Relaxed structures from a DFT study of an N vacancy near the interface of SiO2 on GaN(1-100)

They can include metastable forms and reference structures, such as a clean host or a free molecule. Learned potentials proposed many of the starting structures, and made any amorphous part.

A reaction's end (Ga80H5N79O70Si35, charge +2), relaxed in r2SCAN:
269
Lattice="12.7344 0 0 0 10.3688 0 -0.7418 0.9081 25.2844" pbc="T T T"
N 10.896 4.689 0.404
Ga 10.91 2.715 0.571
N 4.574 4.826 0.63
Ga 10.938 7.921 0.63
Ga 1.395 8.034 0.605
N 10.859 9.874 0.621
N 1.468 10.023 0.601
Ga 1.409 2.787 0.679
N 7.714 4.6 0.689
N 1.401 4.739 0.668
Ga 7.74 8.006 0.679
Ga 4.595 2.871 0.796
Ga 4.552 8.049 0.789
N 4.622 10.003 0.82
Ga 7.735 2.688 0.936
N 7.701 9.975 0.893
Ga 12.523 0.229 1.477
Ga 9.341 5.352 1.526
Ga 12.484 5.415 1.455
N 12.514 2.179 1.568
Ga 6.172 5.416 1.641
Ga 2.971 5.472 1.589
N 9.347 7.301 1.616
N 12.549 7.365 1.586
Ga 9.354 0.198 1.7
Ga 2.991 0.273 1.684
N 9.412 2.143 1.715
N 2.985 2.224 1.686
N 2.924 7.413 1.674
N 6.162 7.36 1.679
Ga 6.151 0.256 1.823
N 6.115 2.195 1.831
N 12.514 4.781 3.349
Ga 12.517 2.819 3.401
N 2.977 4.806 3.441
N 9.356 4.768 3.414
Ga 9.359 7.964 3.446
Ga 12.538 8.002 3.412
N 12.536 9.967 3.371
Ga 9.381 2.815 3.503
Ga 2.974 2.851 3.496
N 6.154 4.797 3.495
Ga 2.949 8.022 3.494
Ga 6.163 7.993 3.508
N 9.361 9.922 3.516
N 2.976 9.978 3.503
Ga 6.154 2.848 3.597
N 6.155 9.941 3.605
Ga 1.359 5.428 4.331
Ga 10.955 5.416 4.33
Ga 1.36 0.25 4.355
Ga 4.552 0.247 4.447
Ga 7.777 0.225 4.43
Ga 10.971 0.221 4.36
N 1.362 2.205 4.384
N 7.783 2.183 4.444
N 10.969 2.178 4.411
Ga 4.55 5.44 4.397
Ga 7.774 5.418 4.371
N 1.362 7.379 4.417
N 4.546 7.385 4.43
N 7.771 7.362 4.415
N 10.965 7.366 4.388
N 4.543 2.201 4.466
Ga 1.373 2.844 6.208
Ga 10.951 2.835 6.222
N 1.375 4.798 6.205
N 7.766 4.787 6.23
N 10.954 4.791 6.206
Ga 1.385 8.025 6.237
Ga 7.767 8.012 6.236
Ga 10.967 8.012 6.215
N 1.384 9.981 6.217
N 10.963 9.967 6.224
Ga 4.562 2.849 6.269
Ga 7.774 2.834 6.253
N 4.558 4.802 6.259
Ga 4.559 8.022 6.257
N 4.565 9.972 6.28
N 7.766 9.962 6.268
Ga -0.2 5.438 7.141
Ga 6.173 5.433 7.139
Ga 9.363 5.425 7.124
Ga -0.193 10.619 7.131
Ga 2.97 10.624 7.14
Ga 9.365 10.612 7.125
N -0.205 2.203 7.165
N 2.957 2.209 7.163
N 6.174 2.201 7.173
N 9.365 2.197 7.183
Ga 2.951 5.442 7.152
N -0.184 7.39 7.212
N 2.962 7.394 7.216
N 6.161 7.384 7.173
N 9.378 7.376 7.15
Ga 6.17 10.614 7.156
Ga 6.182 2.85 8.986
Ga 9.342 2.849 9.002
Ga -0.214 2.862 8.97
Ga 2.974 2.872 8.966
N -0.203 4.815 9.017
N 2.94 4.827 9.027
N 6.177 4.804 9.001
N 9.356 4.797 8.986
Ga -0.159 8.039 9.037
Ga 2.983 8.036 9.047
Ga 6.165 8.03 8.992
Ga 9.374 8.021 8.957
N -0.181 9.99 9
N 2.993 9.983 8.992
N 6.176 9.979 9.004
N 9.352 9.973 8.976
Ga 10.927 10.647 9.824
N 1.379 2.223 9.884
N 4.576 2.206 9.876
N 10.938 2.217 9.938
Ga 7.778 5.419 9.919
Ga 10.928 5.427 9.902
Ga 4.574 5.459 9.87
N 7.783 7.374 9.867
N 10.982 7.379 9.95
Ga 1.43 10.637 9.867
Ga 4.586 10.617 9.901
Ga 7.764 10.634 9.896
N 7.755 2.217 9.969
Ga 1.347 5.476 9.992
N 4.572 7.409 9.997
N 1.413 7.426 10.113
Ga 1.387 2.942 11.646
Ga 7.8 8.049 11.642
Ga 4.587 2.86 11.66
N 4.615 4.818 11.703
Ga 10.899 8.083 11.708
N 1.476 9.977 11.741
N 4.578 9.996 11.745
N 7.773 9.996 11.729
N 10.912 9.999 11.677
Ga 7.727 2.835 11.818
Ga 10.925 2.808 11.778
N 10.845 4.748 11.755
N 7.81 4.773 11.783
Ga 4.64 8.063 11.836
N 1.355 4.894 11.859
Ga 1.539 8.071 11.963
H 11.727 5.045 12.169
Ga -0.181 10.586 12.319
N 2.968 2.289 12.537
N -0.154 2.092 12.584
Ga 6.211 5.414 12.649
Ga 3.082 5.451 12.608
N 6.292 7.363 12.63
N 9.364 7.376 12.609
N 9.342 2.144 12.704
N 6.092 2.179 12.75
Ga 6.173 10.58 12.7
Ga 9.34 10.582 12.702
Ga 3.032 10.675 12.727
Ga 9.333 5.397 12.827
O -0.225 7.988 12.943
N 3.131 7.399 13.111
H 9.366 2.497 13.665
Ga 0.694 5.236 13.882
Si 2.841 2.866 14.175
O 2.517 4.485 14.165
O 6.013 4.495 14.199
Si 9.362 8.029 14.248
O 6.22 9.571 14.224
O 9.54 9.617 14.227
H 2.937 10.306 14.195
Si 0.012 2.404 14.295
Si 5.778 2.925 14.34
Si 6.451 7.989 14.281
O -0.392 3.931 14.467
Si 12.286 7.24 14.467
O 9.37 4.888 14.567
O 1.543 2.129 14.783
O 10.699 7.287 14.811
O 4.253 2.591 14.851
Si 3.679 7.555 14.919
O 7.921 7.582 14.873
O 5.252 7.137 14.966
O 11.758 1.406 15.078
O 6.655 2.17 15.418
O 3.72 8.988 15.698
O 2.838 6.504 15.815
O 0.192 7.909 15.761
Si 9.399 4.52 16.146
O 10.348 3.216 16.329
Si 11.34 1.987 16.565
O 7.936 4.053 16.619
Si 7.237 2.632 16.859
O 8.161 1.359 17.132
O 9.831 5.636 17.236
O -0.026 2.486 17.254
Si 3.896 9.222 17.326
O 10.683 0.81 17.421
Si 0.045 7.826 17.416
Si 2.737 6.488 17.475
O 2.777 10.34 17.669
O 1.176 6.734 17.834
O 0.307 9.37 17.762
O 3.614 7.751 17.952
O 5.283 9.652 18.047
O 6.21 2.881 18.05
O 3.349 5.159 18.138
O 11.401 7.388 18.101
Si 9.272 0.974 18.203
Si 10.131 6.488 18.588
Si 1.475 10.083 18.608
Si 0.403 2.514 18.823
O 8.918 9.949 18.834
O 1.545 3.598 18.987
O 8.877 7.419 19.026
O 0.958 1.071 19.265
O 9.366 2.201 19.255
O 4.071 2.82 19.341
Si 3.035 4.056 19.31
Si 5.658 2.542 19.526
O 11.878 2.922 19.715
O 1.874 9.004 19.702
Si 5.625 9.828 19.661
Si 8.512 8.776 19.837
O 5.998 1.013 19.892
O 10.466 5.625 19.936
O 6.904 8.907 20.086
Si 10.53 2.352 20.385
O 4.315 9.539 20.581
O 6.337 3.428 20.703
O 3.076 4.666 20.793
O 10.814 0.853 20.891
O 3.28 7.205 20.909
Si 2.92 8.755 20.89
O 8.148 5.329 21.105
O 5.447 5.812 21.212
O 9.441 8.956 21.172
Si 9.748 5.067 21.301
O 10.028 3.469 21.429
Si 6.673 4.787 21.514
Si 3.851 5.859 21.528
O 12.061 8.971 21.754
Si 10.686 9.851 21.754
O 2.051 9.131 22.18
O 10.331 5.727 22.693
Si 0.559 9.275 22.801
O 6.709 4.667 23.137
O 3.463 5.766 23.108
O 0.292 10.862 23.125
O 10.497 10.394 23.259
O 2.625 0.882 23.836
O 8.206 11.038 23.809
O 8.267 6.595 23.937
O 5.426 11.067 23.878
Si 9.874 6.447 24.085
O 5.621 6.795 24.117
Si 6.897 5.836 24.233
O 0.52 8.41 24.162
Si 9.747 1.018 24.255
Si 1.093 1.281 24.256
O 10.105 2.581 24.343
O 0.788 2.845 24.363
Si 4.03 6.604 24.36
O 10.444 7.906 24.351
Si 6.859 1.167 24.532
Si 4.028 1.296 24.49
O 4.074 2.891 24.538
O 3.467 8.085 24.513
H 7.039 8.709 24.457
O 6.952 2.74 24.655
H 0.693 5.986 24.985

A reaction's end (Ga80H5N79O70Si35, charge +2), relaxed in r2SCAN:
269
Lattice="12.7344 0 0 0 10.3688 0 -0.7418 0.9081 25.2844" pbc="T T T"
N 10.887 4.695 0.433
Ga 10.904 2.721 0.59
N 4.569 4.836 0.621
Ga 10.932 7.927 0.638
Ga 1.394 8.036 0.607
N 10.854 9.88 0.634
N 1.465 10.024 0.595
Ga 1.403 2.789 0.67
N 7.708 4.607 0.703
N 1.393 4.742 0.663
Ga 7.741 8.01 0.682
Ga 4.593 2.879 0.789
Ga 4.549 8.059 0.794
N 4.622 10.011 0.821
Ga 7.733 2.693 0.936
N 7.699 9.977 0.897
Ga 12.521 0.232 1.479
Ga 9.333 5.359 1.545
Ga 12.481 5.419 1.464
N 12.513 2.181 1.569
Ga 6.165 5.423 1.643
Ga 2.966 5.475 1.583
N 9.343 7.306 1.623
N 12.546 7.37 1.585
Ga 9.348 0.204 1.709
Ga 2.987 0.279 1.68
N 9.405 2.148 1.725
N 2.981 2.229 1.676
N 2.922 7.416 1.673
N 6.16 7.366 1.676
Ga 6.149 0.262 1.825
N 6.112 2.201 1.826
N 12.506 4.782 3.35
Ga 12.512 2.82 3.401
N 2.972 4.808 3.432
N 9.348 4.771 3.423
Ga 12.531 8.006 3.41
N 12.528 9.969 3.37
Ga 9.373 2.819 3.511
Ga 2.968 2.853 3.488
N 6.153 4.8 3.491
Ga 2.943 8.024 3.492
Ga 6.16 7.999 3.504
Ga 9.352 7.97 3.451
N 9.353 9.926 3.522
N 2.967 9.98 3.497
Ga 6.15 2.851 3.593
N 6.15 9.947 3.606
Ga 1.353 5.428 4.323
Ga 10.947 5.419 4.332
Ga 4.542 0.249 4.442
Ga 7.771 0.229 4.437
Ga 10.964 0.225 4.363
Ga 1.353 0.25 4.353
N 1.358 2.205 4.376
N 7.776 2.187 4.447
N 10.964 2.18 4.41
Ga 4.549 5.442 4.385
Ga 7.768 5.422 4.377
N 1.354 7.379 4.41
N 4.543 7.387 4.42
N 7.763 7.366 4.414
N 10.958 7.368 4.387
N 4.538 2.202 4.454
Ga 1.366 2.84 6.2
Ga 10.944 2.836 6.222
N 1.365 4.796 6.192
N 4.566 4.799 6.237
N 7.765 4.79 6.232
N 10.94 4.791 6.201
Ga 1.371 8.023 6.23
Ga 4.554 8.023 6.245
Ga 7.754 8.017 6.232
Ga 10.957 8.016 6.213
N 1.368 9.977 6.211
N 10.949 9.968 6.223
Ga 4.558 2.846 6.257
Ga 7.767 2.837 6.256
N 4.549 9.971 6.273
N 7.76 9.967 6.276
N 2.953 2.2 7.141
Ga 2.957 5.434 7.113
Ga 6.17 5.434 7.137
Ga 9.358 5.425 7.134
Ga 12.52 5.434 7.127
N 9.364 7.379 7.146
Ga -0.206 10.616 7.133
Ga 2.95 10.618 7.139
Ga 6.152 10.617 7.148
Ga 9.361 10.619 7.136
N 6.166 2.203 7.167
N 9.36 2.203 7.186
N 12.521 2.2 7.157
N -0.2 7.386 7.207
N 2.956 7.387 7.187
N 6.154 7.385 7.171
Ga 2.973 2.844 8.947
Ga 9.34 8.04 8.938
Ga -0.216 2.852 8.964
Ga 6.171 2.855 8.98
Ga 9.339 2.855 9.007
N -0.219 4.81 8.994
N 2.967 4.801 8.962
N 6.184 4.809 8.997
N 9.357 4.804 9.001
Ga -0.177 8.036 9.031
Ga 2.98 8.035 9.01
Ga 6.148 8.031 8.991
N -0.212 9.978 8.993
N 2.956 9.976 8.988
N 6.147 9.979 8.989
N 9.35 9.99 8.995
N 1.376 2.181 9.853
N 4.571 2.199 9.867
N 10.938 2.233 9.948
Ga 1.387 5.447 9.875
Ga 4.568 5.448 9.859
Ga 7.776 5.425 9.932
Ga 10.93 5.419 9.936
N 7.775 7.383 9.886
N 10.944 7.382 9.942
Ga 1.38 10.595 9.902
Ga 4.55 10.612 9.893
Ga 7.731 10.649 9.869
Ga 10.942 10.658 9.867
N 7.747 2.233 9.963
N 4.553 7.401 9.974
N 1.414 7.398 10.053
Ga 1.407 2.849 11.623
Ga 10.71 8.138 11.63
Ga 4.568 2.859 11.657
N 1.398 4.814 11.694
N 4.577 4.818 11.673
Ga 7.735 8.064 11.659
N 4.519 9.978 11.726
N 7.713 10.004 11.688
N 10.92 10.008 11.73
Ga 7.713 2.874 11.807
Ga 10.949 2.866 11.777
N 7.809 4.818 11.815
N 10.917 4.836 11.819
Ga 4.589 8.046 11.816
N 1.371 9.926 11.762
Ga 1.575 8.031 11.896
N 2.969 2.238 12.534
N -0.147 2.14 12.614
Ga 3.01 5.406 12.644
N 6.234 7.357 12.623
Ga 9.281 10.66 12.604
N 6.102 2.174 12.728
N 9.344 2.205 12.66
Ga -0.163 5.281 12.694
Ga 6.152 5.396 12.653
H -0.014 7.068 12.664
N 9.34 7.465 12.746
Ga -0.208 10.551 12.65
Ga 2.972 10.637 12.735
Ga 6.114 10.586 12.67
Ga 9.348 5.45 12.857
N 3.067 7.375 13.086
H 9.363 2.473 13.647
Si 2.922 2.887 14.178
O -0.195 4.33 14.243
O 2.889 4.476 14.163
O 6.001 4.451 14.191
O -0.259 9.425 14.191
O 6.033 9.571 14.19
O 9.163 9.856 14.21
H 2.821 10.283 14.2
Si 0.063 2.743 14.255
Si 5.784 2.876 14.341
Si 6.289 7.998 14.267
Si 9.116 8.269 14.322
O 9.489 5.167 14.648
O 1.537 2.315 14.797
O 4.301 2.38 14.83
O 5.133 7.082 14.93
Si 3.562 7.504 14.906
O 7.744 7.664 14.921
O 11.722 1.832 15.047
Si 11.899 8.394 15.19
O 10.404 7.906 15.255
O 6.729 2.213 15.429
O 3.645 8.946 15.675
O 2.738 6.501 15.868
O 0.002 7.38 16.038
Si 9.402 4.721 16.201
O 10.367 3.459 16.474
Si 11.358 2.227 16.582
O 7.937 4.18 16.576
Si 7.289 2.735 16.856
O 8.223 1.475 17.17
O 10.743 0.944 17.339
O -0.009 2.683 17.284
O 9.797 5.826 17.314
Si 3.888 9.198 17.287
Si 2.805 6.428 17.514
O 2.765 10.315 17.641
Si 0.107 7.587 17.696
O 0.358 9.195 17.668
O 3.65 7.732 17.951
O 5.277 9.666 17.985
O 6.285 2.987 18.073
O 3.465 5.1 18.132
O 1.292 6.589 18.094
Si 9.351 1.023 18.192
O 11.491 7.323 18.483
Si 1.451 10.041 18.54
Si 0.427 2.546 18.838
Si 10.12 6.484 18.756
O 9.035 9.953 18.771
O 0.848 1.019 19.125
O 1.629 3.544 19.056
O 8.894 7.437 19.178
O 9.459 2.195 19.299
O 4.121 2.774 19.343
Si 3.116 4.027 19.321
Si 5.713 2.561 19.519
Si 5.629 9.857 19.595
O 1.84 9.008 19.684
O 6.057 1.024 19.825
O 11.951 2.958 19.796
Si 8.541 8.861 19.849
O 10.424 5.513 20.016
O 6.927 8.973 20.031
Si 10.609 2.344 20.44
O 4.305 9.572 20.507
O 6.329 3.417 20.75
O 3.159 4.665 20.79
Si 2.926 8.767 20.848
O 10.933 0.844 20.906
O 3.314 7.221 20.863
O 8.158 5.263 21.206
O 5.49 5.845 21.216
O 9.423 9.067 21.205
Si 9.747 4.986 21.402
O 10.057 3.396 21.525
Si 3.89 5.89 21.515
Si 6.661 4.773 21.564
O 12.064 8.941 21.782
Si 10.723 9.871 21.787
O 2.068 9.119 22.155
O 10.354 5.679 22.761
Si 0.584 9.259 22.801
O 3.481 5.809 23.088
O 0.318 10.848 23.11
O 6.636 4.668 23.186
O 10.53 10.424 23.285
O 2.633 0.884 23.835
O 8.215 11.033 23.813
O 8.266 6.573 23.934
O 5.432 11.07 23.88
Si 9.87 6.44 24.119
O 5.626 6.835 24.14
O 0.548 8.4 24.163
Si 9.748 1.03 24.272
Si 1.097 1.277 24.25
Si 6.883 5.849 24.256
O 10.096 2.594 24.362
O 0.782 2.839 24.355
Si 4.033 6.63 24.358
O 10.431 7.908 24.358
Si 6.866 1.165 24.535
Si 4.033 1.3 24.49
O 4.08 2.896 24.533
O 3.463 8.107 24.513
H 7.069 8.718 24.461
O 6.974 2.737 24.659
H 0.681 5.994 24.983

A reaction's end (Ga80H5N79O70Si35, charge +2), relaxed in r2SCAN:
269
Lattice="12.7344 0 0 0 10.3688 0 -0.7418 0.9081 25.2844" pbc="T T T"
N 10.894 4.693 0.428
Ga 10.911 2.72 0.588
N 4.578 4.834 0.62
Ga 10.937 7.924 0.63
Ga 1.401 8.033 0.606
N 10.86 9.878 0.629
N 1.473 10.021 0.592
Ga 1.411 2.787 0.666
N 7.715 4.604 0.7
N 1.4 4.74 0.66
Ga 7.748 8.007 0.675
Ga 4.602 2.877 0.786
Ga 4.559 8.056 0.789
N 4.631 10.009 0.816
Ga 7.74 2.69 0.935
N 7.706 9.974 0.892
Ga 12.527 0.23 1.475
Ga 9.339 5.356 1.541
Ga 12.487 5.417 1.459
N 12.52 2.179 1.565
Ga 6.174 5.422 1.642
Ga 2.974 5.473 1.579
N 9.35 7.303 1.618
N 12.55 7.367 1.579
Ga 9.355 0.202 1.706
Ga 2.996 0.277 1.675
N 9.412 2.146 1.723
N 2.989 2.227 1.671
N 2.932 7.413 1.665
N 6.17 7.364 1.674
Ga 6.158 0.26 1.822
N 6.119 2.198 1.824
N 12.512 4.781 3.345
Ga 12.519 2.819 3.397
N 2.982 4.806 3.428
N 9.353 4.769 3.419
Ga 9.357 7.967 3.446
Ga 12.536 8.004 3.404
N 12.535 9.967 3.365
Ga 9.38 2.817 3.509
Ga 2.978 2.851 3.483
N 6.163 4.798 3.49
Ga 2.957 8.023 3.481
Ga 6.174 7.997 3.504
N 9.36 9.924 3.518
N 2.978 9.979 3.491
Ga 6.16 2.849 3.592
N 6.161 9.945 3.604
Ga 1.362 0.25 4.343
Ga 1.362 5.426 4.314
Ga 10.952 5.417 4.327
Ga 4.553 0.248 4.438
Ga 7.781 0.226 4.438
Ga 10.97 0.222 4.359
N 1.366 2.204 4.369
N 7.784 2.184 4.447
N 10.971 2.178 4.407
Ga 4.559 5.441 4.382
Ga 7.777 5.42 4.379
N 1.367 7.377 4.389
N 4.556 7.386 4.413
N 7.775 7.365 4.421
N 10.961 7.366 4.38
N 4.547 2.201 4.45
Ga 1.375 2.84 6.193
Ga 10.946 2.833 6.218
N 1.376 4.794 6.183
N 4.576 4.799 6.235
N 7.773 4.788 6.235
N 10.94 4.788 6.197
Ga 1.394 8.025 6.2
Ga 4.572 8.023 6.238
Ga 7.774 8.014 6.247
Ga 10.952 8.013 6.204
N 1.379 9.978 6.201
N 10.957 9.966 6.22
Ga 4.567 2.846 6.254
Ga 7.776 2.835 6.258
N 4.56 9.972 6.268
N 7.771 9.964 6.277
N -0.205 2.202 7.149
N 2.96 2.204 7.137
Ga -0.208 5.422 7.111
Ga 2.967 5.438 7.106
Ga 6.179 5.432 7.14
Ga 9.364 5.43 7.141
N -0.182 7.374 7.147
Ga -0.197 10.621 7.12
Ga 2.96 10.622 7.13
Ga 6.162 10.614 7.146
Ga 9.372 10.612 7.143
N 6.173 2.202 7.166
N 9.367 2.197 7.187
N 2.971 7.39 7.17
N 6.166 7.382 7.173
N 9.379 7.383 7.178
Ga 2.978 2.85 8.942
Ga -0.141 8.032 8.933
Ga 9.347 2.842 9.009
Ga -0.214 2.85 8.957
Ga 6.176 2.852 8.98
N -0.216 4.807 8.986
N 2.971 4.807 8.957
N 6.187 4.806 9.002
N 9.361 4.796 9.005
Ga 3.003 8.047 8.991
Ga 6.165 8.025 8.993
Ga 9.381 8.039 9
N -0.194 9.977 8.977
N 2.966 9.988 8.979
N 6.154 9.973 8.985
N 9.362 9.987 9.004
N 1.379 2.198 9.852
N 4.573 2.203 9.866
N 10.947 2.212 9.946
Ga 7.78 5.41 9.944
Ga 10.932 5.435 9.921
Ga 1.389 5.47 9.853
Ga 4.57 5.454 9.858
N 7.786 7.366 9.904
N 11 7.387 9.927
Ga 1.391 10.61 9.896
Ga 4.559 10.616 9.888
Ga 7.737 10.636 9.865
Ga 10.957 10.623 9.883
N 7.749 2.22 9.96
N 1.438 7.42 10.004
N 4.562 7.406 9.974
Ga 1.399 2.875 11.618
Ga 11.666 8.07 11.58
Ga 4.56 2.866 11.656
N 4.554 4.825 11.674
N 1.371 4.861 11.687
Ga 7.684 8.049 11.667
N 11.005 9.922 11.737
N 4.519 9.985 11.72
N 7.709 9.98 11.68
Ga 7.709 2.832 11.813
Ga 10.929 2.852 11.764
N 7.784 4.78 11.829
N 10.864 4.835 11.814
Ga 4.557 8.053 11.818
N 1.38 9.978 11.762
Ga 1.513 8.053 11.893
H 9.938 7.754 12.418
N 2.956 2.266 12.533
N 9.35 2.126 12.631
N -0.155 2.197 12.624
Ga 2.988 5.434 12.643
N 6.187 7.346 12.65
Ga 9.328 10.556 12.554
N 6.088 2.164 12.732
Ga -0.216 5.277 12.656
Ga 6.126 5.385 12.659
Ga -0.189 10.616 12.686
Ga 6.117 10.577 12.672
Ga 2.981 10.659 12.729
Ga 9.298 5.384 12.902
N 9.118 7.391 12.889
N 3.016 7.397 13.082
H 9.378 2.356 13.628
Si 2.907 2.912 14.177
O -0.188 4.403 14.243
O 6.002 4.441 14.202
O 2.886 4.501 14.162
O 5.981 9.567 14.192
O 9.081 9.857 14.204
H 2.83 10.317 14.198
Si 0.045 2.811 14.263
Si 5.769 2.867 14.345
Si 6.216 7.993 14.294
O -0.307 9.568 14.282
Si 9.004 8.288 14.434
O 9.535 5.091 14.678
O 1.513 2.357 14.796
O 4.279 2.392 14.833
O 5.054 7.075 14.941
Si 3.49 7.52 14.906
O 11.668 1.936 15.047
O 7.641 7.687 15.041
Si 11.844 8.476 15.209
O 10.356 7.953 15.277
O 6.701 2.183 15.431
O 3.591 8.96 15.68
O 2.654 6.524 15.863
O -0.047 7.46 16.049
Si 9.424 4.702 16.245
Si 11.383 2.239 16.619
O 10.451 3.523 16.647
O 7.966 4.118 16.563
Si 7.285 2.695 16.85
O 8.216 1.429 17.151
O 10.739 0.943 17.331
O 0.069 2.575 17.284
O 9.722 5.872 17.317
Si 3.848 9.201 17.293
Si 2.741 6.441 17.509
Si 0.056 7.628 17.711
O 0.309 9.235 17.729
O 2.731 10.32 17.662
O 3.609 7.731 17.944
O 5.243 9.661 17.988
O 6.294 2.975 18.07
O 3.402 5.109 18.116
O 1.232 6.613 18.095
Si 9.342 0.992 18.182
O 11.436 7.349 18.488
Si 1.435 10.046 18.588
O 9.045 9.91 18.745
Si 10.082 6.49 18.769
Si 0.435 2.524 18.863
O 1.596 3.562 19.108
O 0.878 1.021 19.23
O 8.852 7.417 19.23
O 9.413 2.147 19.31
O 4.105 2.789 19.301
Si 3.095 4.038 19.317
Si 5.693 2.567 19.508
Si 5.605 9.862 19.595
O 11.898 2.95 19.732
O 1.833 8.983 19.699
O 6.023 1.03 19.822
Si 8.524 8.862 19.858
O 10.415 5.501 20.008
O 6.912 8.995 20.032
Si 10.585 2.326 20.424
O 4.292 9.573 20.518
O 6.3 3.422 20.742
O 3.183 4.663 20.79
O 10.947 0.839 20.898
O 3.317 7.216 20.871
Si 2.922 8.758 20.862
O 8.157 5.243 21.207
O 5.501 5.859 21.22
O 9.41 9.087 21.209
Si 9.746 4.972 21.398
O 10.055 3.382 21.514
Si 3.902 5.889 21.519
Si 6.656 4.768 21.564
O 12.059 8.935 21.783
Si 10.723 9.872 21.785
O 2.065 9.109 22.168
O 10.357 5.668 22.755
Si 0.578 9.252 22.805
O 3.491 5.801 23.091
O 0.32 10.842 23.112
O 6.628 4.661 23.186
O 10.537 10.428 23.282
O 2.639 0.883 23.83
O 8.221 11.033 23.808
O 8.27 6.56 23.924
O 5.439 11.069 23.875
Si 9.874 6.433 24.113
O 5.634 6.835 24.14
Si 1.103 1.273 24.247
O 0.54 8.392 24.166
Si 9.752 1.031 24.27
Si 6.886 5.842 24.253
O 10.428 7.904 24.349
O 10.1 2.595 24.359
O 0.787 2.836 24.351
Si 4.041 6.627 24.358
Si 6.873 1.163 24.532
Si 4.04 1.299 24.486
O 4.088 2.895 24.53
O 3.47 8.104 24.508
H 7.08 8.716 24.454
O 6.982 2.735 24.657
H 0.688 5.993 24.98
